Relaxed point defects in LiAlO2 (R-3m)

Each is one defect in a periodic cell, named by the atoms that it adds and removes. Nearby atoms may have rearranged, and its site needn't be the most stable one. Unless it was free, the lattice is the bulk crystal's, which may come from another functional.

One interstitial H atom (Al3HLi3O6, net moment 1 μB), relaxed in r2SCAN with the lattice free:
13
Lattice="0.0393 4.9134 -0.071 -4.2222 2.4226 -0.1892 0.1595 -1.7067 4.9769" pbc="T T T"
O -4.139 5.715 1.106
O -2.716 3.261 1.2
O -1.277 0.781 1.439
Al -2.762 1.632 2.235
Al 0.082 1.665 2.365
Al -1.326 4.096 2.357
O -2.824 4.939 3.184
O -1.373 2.462 3.323
O 0.085 0.041 3.427
Li -2.849 3.125 4.644
Li -4.023 0.767 4.75
H -1.55 -0.649 4.809
Li -1.216 1.08 4.79
